Relaxed point defects in Cd5TeSe4 (P3m1)

Each is one defect in a periodic cell, named by the atoms that it adds and removes. Nearby atoms may have rearranged, and its site needn't be the most stable one. Unless it was free, the lattice is the bulk crystal's, which may come from another functional.

One interstitial Si atom (Cd40Se32SiTe8), relaxed in r2SCAN+rVV10 with the lattice free:
81
Lattice="-4.319 -7.5803 0.0927 -8.7 0.0356 0.0561 0.2285 0.3059 -35.9029" pbc="T T T"
Cd 0.015 0.071 -35.492
Se -8.586 -5 -35.017
Se -6.479 -1.255 -34.978
Se -2.251 -1.186 -34.952
Se -4.148 -4.923 -34.817
Cd -8.562 -4.945 -32.346
Cd -2.148 -1.165 -32.293
Cd -6.422 -1.145 -32.319
Cd -4.191 -4.899 -32.175
Se 0.085 0.109 -31.568
Se -6.415 -3.657 -31.453
Se -4.28 0.161 -31.478
Se -10.676 -3.632 -31.392
Cd 0.105 0.121 -28.909
Cd -6.406 -3.646 -28.798
Cd -4.256 0.154 -28.822
Cd -10.723 -3.624 -28.738
Se -4.217 -4.925 -27.995
Se -6.427 -1.115 -27.992
Se -2.068 -1.121 -28.021
Se -8.56 -4.906 -27.91
Cd -2.032 -1.091 -25.369
Cd -8.537 -4.866 -25.26
Cd -4.19 -4.887 -25.34
Cd -6.389 -1.076 -25.339
Se -10.713 -3.573 -24.458
Se -6.347 -3.591 -24.483
Se -8.55 0.219 -24.505
Se -4.201 0.191 -24.527
Cd -4.194 0.203 -21.877
Cd -12.866 -7.356 -21.764
Cd -10.707 -3.565 -21.807
Cd -6.35 -3.583 -21.833
Se -4.177 -4.864 -21.002
Se -8.527 -4.843 -20.979
Se -6.371 -1.052 -21.02
Se -2.016 -1.071 -21.044
Cd -4.149 -4.831 -18.357
Cd -6.339 -1.012 -18.375
Cd -1.983 -1.031 -18.397
Cd -8.493 -4.809 -18.332
Se -8.472 -7.323 -17.465
Se -10.663 -3.519 -17.498
Se -6.311 -3.531 -17.517
Se -12.82 -7.305 -17.421
Cd -10.671 -3.516 -14.859
Cd -6.304 -3.515 -14.876
Cd -12.809 -7.294 -14.773
Cd -8.469 -7.319 -14.821
Se -1.972 -1.024 -14.092
Se -8.483 -4.778 -14.026
Se -4.137 -4.795 -14.013
Se -6.315 -0.995 -14.022
Cd -1.968 -1.039 -11.469
Cd -8.439 -4.723 -11.41
Cd -4.117 -4.745 -11.38
Cd -6.285 -0.97 -11.385
Te -12.808 -7.257 -10.237
Te -8.4 -7.24 -10.244
Te -10.605 -3.485 -10.188
Te -6.283 -3.473 -10.204
Cd -12.76 -7.147 -7.45
Cd -8.214 -7.134 -7.452
Cd -10.653 -3.479 -7.367
Cd -6.371 -3.52 -7.37
Se -6.146 -0.885 -6.848
Se -4.16 -4.708 -6.57
Se -1.853 -0.965 -6.585
Se -8.49 -4.73 -6.374
Si -6.875 -0.347 -4.675
Cd -3.555 -5.658 -4.124
Cd -2.392 -1.223 -4.01
Cd -8.316 -5.163 -3.69
Cd -8.036 -1.961 -3.067
Te -4.789 -0.15 -3.049
Te -6.084 -3.877 -2.673
Te -10.65 -3.707 -2.742
Te -5.058 -7.265 -2.206
Cd -4.626 -0.245 -0.054
Cd -2.272 -3.981 0.046
Cd -6.577 -4.135 0.059
